Relaxed structures from a DFT study of these cases:
- the reaction Ag(PMe3)* + PMe3(g) → Ag(PMe3)2* at a top Ag atom (originally bonded to 4 Cl) on AgCl(100)
- the reaction Ag(PMe3)2* + Cl* → Ag vacancy + AgCl(PMe3)2(g) at a top Ag atom (originally bonded to 4 Cl) on AgCl(100)
- the reaction Ag* + Cl* → Ag vacancy + AgCl(g) at a top Ag atom (originally bonded to 4 Cl) on AgCl(100)
- the reaction Ag* + Cl* + 2 PMe3(g) → Ag vacancy + AgCl(PMe3)2(g) at a top Ag atom (originally bonded to 4 Cl) on AgCl(100)
- the etch reaction AgCl(s) + 2 PMe3(g) → AgCl(PMe3)2(g) of bulk AgCl (Fm-3m)
- a top Ag atom (originally bonded to 4 Cl) carrying 1 PMe3 on AgCl(100)
- a top Ag atom (originally bonded to 4 Cl) carrying 2 PMe3 on AgCl(100)

They can include metastable forms and reference structures, such as a clean host or a free molecule. Learned potentials proposed many of the starting structures, and made any amorphous part.

A slab (Ag48C3Cl48H9P), relaxed in r2SCAN+rVV10 with the first 24 atoms held:
109
Lattice="14.0213 0 0 5.3928 12.9428 0 0 0 27.5" pbc="T T F"
Cl 13.381 0.359 6.003
Cl 8.549 1.81 6.003
Cl 2.591 2.523 6
Cl 11.781 3.973 6.004
Cl 5.829 4.673 6.002
Cl 15.015 6.129 6.002
Cl 9.067 6.83 6.003
Cl 4.235 8.28 6.004
Cl 12.298 8.995 6
Cl 7.466 10.445 6.003
Cl 15.536 11.145 6.001
Cl 10.701 12.6 6.002
Ag 2.151 0.053 6.426
Ag 11.001 1.276 6.421
Ag 5.385 2.205 6.422
Ag 14.23 3.431 6.425
Ag 8.618 4.361 6.425
Ag 3.445 5.585 6.424
Ag 11.858 6.525 6.427
Ag 6.687 7.746 6.421
Ag 15.091 8.678 6.423
Ag 9.914 9.901 6.424
Ag 18.325 10.831 6.424
Ag 13.153 12.059 6.423
Ag 11.869 3.223 8.647
Ag 10.768 11.845 8.642
Ag 0.022 0.021 8.672
Ag 8.628 1.056 8.68
Ag 3.275 2.149 8.666
Ag 6.515 4.311 8.717
Ag 15.115 5.385 8.667
Ag 9.739 6.458 8.669
Ag 4.325 7.543 8.659
Ag 12.956 8.637 8.673
Ag 7.527 9.675 8.669
Ag 16.209 10.806 8.665
Cl 11.298 0.542 9.011
Cl 5.985 1.695 9.037
Cl 14.573 2.699 9
Cl 9.18 3.801 9.04
Cl 3.803 4.82 9.025
Cl 12.44 5.963 9.001
Cl 6.982 6.925 9.04
Cl 15.683 8.114 9.003
Cl 10.185 9.124 8.992
Cl 4.893 10.277 9.007
Cl 13.446 11.308 9.001
Cl 8.119 12.436 8.999
Cl 11.902 3.264 11.416
Cl 4.33 7.55 11.448
Cl 16.193 10.841 11.448
Cl 10.717 11.837 11.4
Cl 14.029 0.054 11.456
Cl 8.621 1.07 11.489
Cl 3.251 2.187 11.488
Cl 15.067 5.434 11.46
Cl 9.702 6.52 11.485
Cl 12.924 8.673 11.46
Cl 7.502 9.735 11.45
Ag 3.769 4.879 11.748
Ag 5.944 1.578 11.831
Ag 14.58 2.75 11.819
Ag 9.25 3.786 11.843
Cl 6.567 4.266 11.847
Ag 12.393 6.002 11.825
Ag 15.658 8.15 11.782
Ag 10.188 9.192 11.837
Ag 13.43 11.334 11.804
Ag 8.071 12.449 11.836
Ag 11.318 0.588 11.863
Ag 6.977 7.048 11.865
Ag 4.826 10.294 11.863
Ag 12.458 2.522 13.959
Ag 10.128 5.759 14.02
Ag 7.992 9.119 14.042
Ag 16.576 10.185 14.044
Ag 11.212 11.145 13.99
Ag 5.819 12.225 14.032
Ag 9.177 0.563 14.098
Ag 3.502 1.503 14.077
Ag 15.305 4.875 14.078
Ag 4.797 6.933 14.082
Ag 13.264 8.047 14.092
Ag 6.759 3.788 14.296
Cl 5.895 0.752 14.424
Cl 9.832 3.001 14.419
Cl 3.876 4.619 14.441
Cl 15.72 7.656 14.45
Cl 1.048 2.191 14.52
Cl 12.659 5.269 14.478
Cl 7.698 6.649 14.525
Cl 10.83 8.684 14.528
Cl 5.087 9.438 14.48
Cl 14.002 11.086 14.462
Cl 8.24 11.647 14.506
Cl 17.379 12.83 14.48
P 6.866 3.377 16.642
H 7.529 1.059 16.751
H 8.919 2.144 16.946
H 4.822 2.148 16.958
C 7.878 1.979 17.222
H 4.57 3.881 17.2
H 8.536 4.994 17.279
C 5.246 3.05 17.402
H 6.911 5.664 17.415
C 7.517 4.778 17.603
H 7.799 1.882 18.307
H 5.347 2.908 18.481
H 7.516 4.551 18.672

A slab (Ag48C6Cl48H18P2), relaxed in r2SCAN+rVV10 with the first 24 atoms held:
122
Lattice="14.0213 0 0 5.3928 12.9428 0 0 0 27.5" pbc="T T F"
Cl 13.381 0.359 6.003
Cl 8.549 1.81 6.003
Cl 2.591 2.523 6
Cl 11.781 3.973 6.004
Cl 5.829 4.673 6.002
Cl 15.015 6.129 6.002
Cl 9.067 6.83 6.003
Cl 4.235 8.28 6.004
Cl 12.298 8.995 6
Cl 7.466 10.445 6.003
Cl 15.536 11.145 6.001
Cl 10.701 12.6 6.002
Ag 2.151 0.053 6.426
Ag 11.001 1.276 6.421
Ag 5.385 2.205 6.422
Ag 14.23 3.431 6.425
Ag 8.618 4.361 6.425
Ag 3.445 5.585 6.424
Ag 11.858 6.525 6.427
Ag 6.687 7.746 6.421
Ag 15.091 8.678 6.423
Ag 9.914 9.901 6.424
Ag 18.325 10.831 6.424
Ag 13.153 12.059 6.423
Ag 16.216 10.78 8.63
Ag 10.734 11.852 8.64
Ag 14.016 0.013 8.673
Ag 8.624 1.081 8.706
Ag 3.255 2.156 8.658
Ag 11.838 3.211 8.668
Ag 15.121 5.368 8.694
Ag 9.745 6.47 8.675
Ag 4.308 7.534 8.674
Ag 12.957 8.611 8.656
Ag 7.542 9.682 8.677
Ag 6.495 4.32 8.852
Cl 11.276 0.529 9.01
Cl 5.982 1.665 9.017
Cl 14.522 2.698 9.018
Cl 9.188 3.82 9.027
Cl 3.774 4.822 9.035
Cl 12.459 5.936 8.999
Cl 6.979 6.963 9.029
Cl 15.668 8.09 9.01
Cl 10.199 9.137 9.003
Cl 4.905 10.259 9.006
Cl 13.43 11.297 8.969
Cl 8.084 12.44 9.006
Cl 16.202 10.812 11.391
Cl 10.678 11.893 11.411
Cl 13.989 0.038 11.47
Cl 8.641 1.065 11.539
Cl 3.205 2.185 11.47
Cl 11.809 3.26 11.482
Cl 15.088 5.411 11.54
Cl 9.766 6.541 11.499
Cl 4.288 7.549 11.486
Cl 12.924 8.658 11.454
Cl 7.516 9.709 11.49
Ag 13.401 11.336 11.656
Ag 5.94 1.664 11.799
Ag 14.525 2.737 11.822
Cl 6.571 4.28 11.76
Ag 3.858 4.847 11.795
Ag 12.419 5.953 11.796
Ag 7.014 6.977 11.804
Ag 15.644 8.109 11.812
Ag 10.205 9.215 11.848
Ag 4.857 10.255 11.843
Ag 8.029 12.454 11.832
Ag 11.284 0.551 11.879
Ag 9.163 3.775 11.89
Ag 16.669 10.098 13.879
Ag 12.401 2.467 13.978
Ag 10.066 5.673 14
Ag 5.007 6.804 14.006
Ag 13.203 7.945 14.02
Ag 11.151 11.256 13.975
Ag 5.781 12.17 14.026
Ag 3.499 1.676 14.06
Ag 8.055 9.24 14.103
Ag 9.051 0.659 14.246
Ag 15.272 4.943 14.183
Cl 13.951 11.165 14.256
Cl 5.919 0.874 14.416
Cl 0.966 2.21 14.517
Cl 3.813 4.604 14.505
Cl 12.612 5.293 14.528
Cl 7.731 6.751 14.49
Cl 5.132 9.391 14.51
Cl 8.238 11.786 14.543
Cl 17.332 12.747 14.485
Cl 9.833 2.98 14.601
Cl 15.65 7.756 14.581
Cl 10.849 8.809 14.588
H 6.601 3.636 15.125
C 6.879 3.965 16.126
H 7.919 4.286 16.103
H 15.827 10.674 16.256
H 6.242 4.803 16.415
H 13.105 9.662 16.409
H 4.471 2.025 16.621
Ag 7.774 0.501 16.896
P 6.705 2.613 17.312
C 15.791 10.939 17.313
C 4.906 2.432 17.535
C 13.135 9.883 17.476
H 16.47 11.777 17.473
H 4.45 3.403 17.739
P 14.091 11.404 17.748
H 12.11 10.017 17.823
H 16.112 10.079 17.906
H 13.594 9.045 18.005
H 4.695 1.745 18.354
H 8.293 3.628 18.822
C 7.23 3.392 18.877
H 6.67 4.313 19.054
C 14.167 11.509 19.571
H 7.07 2.707 19.711
H 14.81 12.34 19.863
H 14.563 10.584 19.996
H 13.17 11.689 19.972

A slab (Ag48C6Cl48H18P2), relaxed in r2SCAN+rVV10 with the first 24 atoms held:
122
Lattice="14.0213 0 0 5.3928 12.9428 0 0 0 27.5" pbc="T T F"
Cl 13.381 0.359 6.003
Cl 8.549 1.81 6.003
Cl 2.591 2.523 6
Cl 11.781 3.973 6.004
Cl 5.829 4.673 6.002
Cl 15.015 6.129 6.002
Cl 9.067 6.83 6.003
Cl 4.235 8.28 6.004
Cl 12.298 8.995 6
Cl 7.466 10.445 6.003
Cl 15.536 11.145 6.001
Cl 10.701 12.6 6.002
Ag 2.151 0.053 6.426
Ag 11.001 1.276 6.421
Ag 5.385 2.205 6.422
Ag 14.23 3.431 6.425
Ag 8.618 4.361 6.425
Ag 3.445 5.585 6.424
Ag 11.858 6.525 6.427
Ag 6.687 7.746 6.421
Ag 15.091 8.678 6.423
Ag 9.914 9.901 6.424
Ag 18.325 10.831 6.424
Ag 13.153 12.059 6.423
Ag 4.341 7.516 8.628
Ag 16.201 10.813 8.643
Ag 10.757 11.856 8.649
Ag 14.029 0.046 8.661
Ag 8.614 1.074 8.674
Ag 3.262 2.127 8.68
Ag 11.868 3.227 8.652
Ag 15.118 5.402 8.686
Ag 9.74 6.467 8.716
Ag 12.981 8.642 8.678
Ag 7.557 9.652 8.653
Ag 6.51 4.326 8.863
Cl 11.294 0.541 9.008
Cl 5.96 1.683 9.042
Cl 14.562 2.719 9.003
Cl 9.211 3.822 9.028
Cl 3.771 4.79 9.013
Cl 12.447 5.978 9.021
Cl 7.01 6.959 9.036
Cl 15.695 8.118 8.997
Cl 10.223 9.117 9.007
Cl 4.912 10.287 8.989
Cl 13.428 11.311 8.998
Cl 8.094 12.416 8.996
Cl 11.876 3.268 11.436
Cl 4.326 7.521 11.39
Cl 16.171 10.853 11.415
Cl 10.68 11.864 11.414
Cl 14.002 0.101 11.459
Cl 8.623 1.053 11.466
Cl 3.183 2.147 11.536
Cl 15.116 5.452 11.511
Cl 12.987 8.688 11.498
Cl 7.53 9.703 11.459
Cl 9.711 6.546 11.603
Ag 3.879 4.797 11.73
Ag 4.824 10.304 11.72
Ag 5.947 1.674 11.85
Ag 14.557 2.797 11.814
Cl 6.595 4.304 11.76
Ag 12.414 5.993 11.805
Ag 15.705 8.14 11.798
Ag 10.261 9.206 11.832
Ag 13.389 11.361 11.806
Ag 8.03 12.378 11.794
Ag 11.29 0.585 11.89
Ag 9.195 3.763 11.867
Ag 6.972 6.974 11.925
Ag 12.472 2.47 13.944
Ag 8.057 8.96 13.943
Ag 3.335 1.255 14.045
Ag 4.671 6.978 14.036
Ag 16.487 10.177 13.968
Ag 11.171 11.226 14.02
Ag 5.878 12.258 13.964
Ag 9.131 0.528 14.091
Ag 15.246 4.877 14.114
Ag 9.972 5.614 14.093
Ag 13.218 8.018 14.107
Cl 5.12 9.441 14.25
Cl 5.824 0.837 14.398
Cl 9.897 2.901 14.432
Cl 3.837 4.69 14.43
Cl 12.594 5.331 14.468
Cl 15.7 7.704 14.547
Cl 13.941 11.081 14.492
Cl 17.413 12.706 14.501
Cl 0.987 2.219 14.628
Cl 10.798 8.765 14.563
Cl 8.193 11.529 14.633
Cl 7.631 6.595 14.769
H 6.826 3.462 15.205
C 7.15 3.416 16.245
H 4.087 2.795 16.334
H 8.046 4.028 16.345
H 17.535 9.916 16.386
H 7.382 2.38 16.499
H 6.419 10.018 16.547
Ag 5.322 6.37 16.78
C 4.539 2.841 17.324
P 5.862 4.09 17.319
C 17.471 9.51 17.396
H 16.582 8.883 17.458
H 4.946 1.86 17.579
C 6.311 9.711 17.587
P 4.94 8.525 17.738
H 7.242 9.239 17.903
H 3.767 3.12 18.042
H 17.394 10.336 18.107
H 6.122 10.592 18.204
C 6.581 3.905 18.989
H 7.451 4.554 19.088
H 6.889 2.872 19.162
C 4.83 8.278 19.546
H 5.847 4.19 19.743
H 3.958 7.666 19.78
H 5.72 7.756 19.899
H 4.745 9.236 20.065

A slab (Ag48C6Cl48H18P2), relaxed in r2SCAN+rVV10 with the first 24 atoms held:
122
Lattice="14.0213 0 0 5.3928 12.9428 0 0 0 27.5" pbc="T T F"
Cl 13.381 0.359 6.003
Cl 8.549 1.81 6.003
Cl 2.591 2.523 6
Cl 11.781 3.973 6.004
Cl 5.829 4.673 6.002
Cl 15.015 6.129 6.002
Cl 9.067 6.83 6.003
Cl 4.235 8.28 6.004
Cl 12.298 8.995 6
Cl 7.466 10.445 6.003
Cl 15.536 11.145 6.001
Cl 10.701 12.6 6.002
Ag 2.151 0.053 6.426
Ag 11.001 1.276 6.421
Ag 5.385 2.205 6.422
Ag 14.23 3.431 6.425
Ag 8.618 4.361 6.425
Ag 3.445 5.585 6.424
Ag 11.858 6.525 6.427
Ag 6.687 7.746 6.421
Ag 15.091 8.678 6.423
Ag 9.914 9.901 6.424
Ag 18.325 10.831 6.424
Ag 13.153 12.059 6.423
Ag 8.674 1.021 8.648
Ag 10.784 11.798 8.625
Ag 0.043 0.017 8.685
Ag 3.247 2.134 8.669
Ag 11.84 3.231 8.748
Ag 15.104 5.38 8.719
Ag 9.738 6.429 8.658
Ag 4.272 7.556 8.666
Ag 12.94 8.614 8.674
Ag 7.524 9.693 8.671
Ag 16.205 10.797 8.674
Ag 6.49 4.296 8.782
Cl 11.348 0.543 9.004
Cl 6 1.646 8.98
Cl 14.526 2.712 9.041
Cl 9.171 3.798 9.046
Cl 3.749 4.798 8.997
Cl 12.478 5.929 9.025
Cl 6.912 6.941 8.995
Cl 15.668 8.087 9.021
Cl 10.172 9.081 8.975
Cl 4.88 10.27 9.014
Cl 13.469 11.273 8.995
Cl 8.125 12.444 9.008
Cl 8.688 1.03 11.43
Cl 9.786 6.494 11.448
Cl 7.477 9.695 11.445
Cl 10.755 11.759 11.359
Cl 0.035 0.055 11.5
Cl 3.266 2.131 11.512
Cl 4.213 7.606 11.531
Cl 12.933 8.653 11.475
Cl 16.202 10.836 11.46
Ag 6.025 1.601 11.642
Cl 11.766 3.256 11.595
Cl 15.139 5.374 11.624
Cl 6.4 4.342 11.728
Ag 3.791 4.905 11.696
Ag 7.016 6.986 11.685
Ag 14.563 2.686 11.847
Ag 12.465 5.93 11.84
Ag 10.151 9.137 11.841
Ag 8.139 12.416 11.828
Ag 11.334 0.548 11.86
Ag 9.06 3.741 11.859
Ag 15.573 8.184 11.856
Ag 4.854 10.326 11.862
Ag 13.417 11.328 11.851
Ag 4.185 2.948 13.787
Ag 4.794 6.783 13.878
Ag 9.793 5.638 13.969
Ag 11.177 11.503 14.044
Ag 9.127 0.725 14.118
Ag 12.721 2.904 14.117
Ag 2.208 5.175 14.148
Ag 13.166 7.937 14.064
Ag 8.042 9.464 14.13
Ag 16.532 10.278 14.101
Ag 5.592 12.24 14.115
Cl 6.032 1.047 14.199
Cl 7.583 7.004 14.307
Cl 11.97 0.461 14.538
Cl 1.323 2.797 14.49
Cl 10.868 9.075 14.527
Cl 4.897 9.557 14.519
Cl 14.151 11.184 14.474
Cl 8.089 11.946 14.491
Cl 9.012 3.205 14.619
Cl 12.275 5.433 14.584
Cl 15.647 7.632 14.573
Cl 4.657 4.818 15.446
H 4.316 1.1 16.264
H 9.487 7.134 16.298
H 12.436 12.863 16.472
Ag 7.206 3.812 16.57
H 6.635 7.608 16.791
H 10.365 5.885 17.19
C 4.431 1.479 17.28
C 9.57 6.63 17.261
H 3.828 2.382 17.381
C 7.033 0.269 17.504
P 6.179 1.876 17.609
P 7.993 5.819 17.683
H 8.067 0.384 17.832
C 6.807 7.199 17.786
H 4.074 0.722 17.982
H 9.836 7.371 18.019
H 11.93 12.466 18.131
H 5.855 6.827 18.168
H 7.182 7.985 18.444
C 6.143 2.146 19.42
H 9.032 4.66 19.542
C 8.26 5.425 19.45
H 5.538 3.025 19.643
H 7.154 2.321 19.789
H 5.718 1.282 19.937
H 7.339 5.036 19.884
H 8.571 6.313 20.007

A slab (Ag48C6Cl48H18P2), relaxed in r2SCAN+rVV10 with the first 24 atoms held:
122
Lattice="14.0213 0 0 5.3928 12.9428 0 0 0 27.5" pbc="T T F"
Cl 13.381 0.359 6.003
Cl 8.549 1.81 6.003
Cl 2.591 2.523 6
Cl 11.781 3.973 6.004
Cl 5.829 4.673 6.002
Cl 15.015 6.129 6.002
Cl 9.067 6.83 6.003
Cl 4.235 8.28 6.004
Cl 12.298 8.995 6
Cl 7.466 10.445 6.003
Cl 15.536 11.145 6.001
Cl 10.701 12.6 6.002
Ag 2.151 0.053 6.426
Ag 11.001 1.276 6.421
Ag 5.385 2.205 6.422
Ag 14.23 3.431 6.425
Ag 8.618 4.361 6.425
Ag 3.445 5.585 6.424
Ag 11.858 6.525 6.427
Ag 6.687 7.746 6.421
Ag 15.091 8.678 6.423
Ag 9.914 9.901 6.424
Ag 18.325 10.831 6.424
Ag 13.153 12.059 6.423
Ag 16.193 10.82 8.635
Ag 0.007 0.018 8.671
Ag 8.607 1.037 8.661
Ag 3.265 2.159 8.66
Ag 11.905 3.231 8.651
Ag 15.083 5.366 8.657
Ag 4.344 7.546 8.706
Ag 12.949 8.626 8.679
Ag 7.528 9.691 8.675
Ag 10.746 11.853 8.673
Ag 6.504 4.311 8.792
Ag 9.74 6.484 8.784
Cl 11.282 0.555 9.003
Cl 5.974 1.695 9.031
Cl 14.571 2.686 9.003
Cl 9.213 3.831 9.01
Cl 3.802 4.858 9.009
Cl 12.403 5.989 9.03
Cl 7.01 6.939 9.012
Cl 15.714 8.102 8.977
Cl 10.157 9.121 9.031
Cl 4.9 10.253 9.014
Cl 13.399 11.276 8.984
Cl 8.104 12.418 9.012
Cl 14.013 0.057 11.449
Cl 8.58 0.996 11.448
Cl 11.924 3.258 11.43
Cl 15.077 5.408 11.419
Cl 16.154 10.848 11.38
Cl 10.688 11.88 11.446
Cl 3.229 2.201 11.456
Cl 12.92 8.675 11.478
Cl 7.491 9.685 11.526
Cl 4.382 7.558 11.587
Ag 9.255 3.643 11.688
Ag 3.799 4.857 11.719
Ag 15.673 8.126 11.659
Ag 11.264 0.592 11.844
Ag 5.926 1.678 11.831
Cl 6.554 4.34 11.794
Cl 9.749 6.51 11.772
Ag 7.014 7.044 11.757
Ag 4.81 10.335 11.827
Ag 13.379 11.3 11.832
Ag 8.032 12.435 11.838
Ag 14.564 2.757 11.921
Ag 12.409 5.965 11.889
Ag 10.221 9.207 11.871
Ag 8.278 5.376 13.747
Ag 3.562 1.383 14.003
Ag 8.036 9.015 14.018
Ag 16.451 10.48 14
Ag 12.335 2.764 14.085
Ag 15.351 4.861 14.079
Ag 13.067 7.949 14.086
Ag 11.201 11.346 14.072
Ag 5.782 12.396 14.07
Ag 8.959 0.786 14.167
Ag 4.564 7.255 14.286
Cl 15.615 7.799 14.286
Cl 9.56 3.225 14.412
Cl 3.857 4.778 14.427
Cl 11.897 0.265 14.47
Cl 6.005 0.952 14.451
Cl 1.167 2.111 14.532
Cl 12.858 5.253 14.537
Cl 4.861 9.825 14.531
Cl 14.01 11.248 14.512
Cl 8.234 11.632 14.49
Cl 10.778 8.91 14.61
Cl 7.11 7.013 15.248
H 6.529 3.674 15.426
H 16.196 9.505 16.343
H 3.883 2.585 16.411
C 6.837 3.69 16.473
H 7.602 4.456 16.601
H 7.247 2.711 16.728
H 14.615 7.087 16.727
Ag 4.159 6.078 16.959
C 4.345 2.614 17.4
C 16.595 9.438 17.356
H 17.593 9.876 17.36
H 4.924 1.7 17.547
P 5.408 4.087 17.512
C 14.931 7.144 17.768
P 16.665 7.691 17.846
H 15.941 9.991 18.034
H 3.55 2.672 18.143
H 14.838 6.152 18.21
H 14.285 7.843 18.305
C 6.093 3.977 19.2
H 6.827 4.77 19.345
H 6.577 3.01 19.357
C 16.965 7.812 19.645
H 3.935 8.231 19.822
H 5.298 4.103 19.935
H 2.907 6.818 20.093
H 16.216 8.45 20.12

A molecule (AgC6ClH18P2), relaxed in r2SCAN+rVV10:
28
AgC6ClH18P2
Ag -0.019 0.017 0.028
Cl -1.121 1.083 2.037
P -0.623 -2.207 0.581
C -0.238 -3.73 -0.349
C -2.429 -2.287 0.79
C -0.019 -2.575 2.259
H -0.655 -3.661 -1.353
H -0.648 -4.612 0.15
H 0.843 -3.84 -0.438
H -2.921 -2.187 -0.178
H -2.733 -3.229 1.254
H -2.726 -1.447 1.419
H 1.067 -2.663 2.253
H -0.296 -1.736 2.899
H -0.455 -3.5 2.642
P 0.795 2.038 -0.901
C 1.758 2.249 -2.438
C -0.601 3.186 -1.119
C 1.808 2.889 0.35
H 1.186 1.866 -3.282
H 1.997 3.3 -2.613
H 2.684 1.678 -2.369
H -1.18 3.178 -0.194
H -1.241 2.843 -1.932
H -0.252 4.198 -1.335
H 2.026 3.916 0.051
H 1.248 2.881 1.287
H 2.743 2.35 0.501
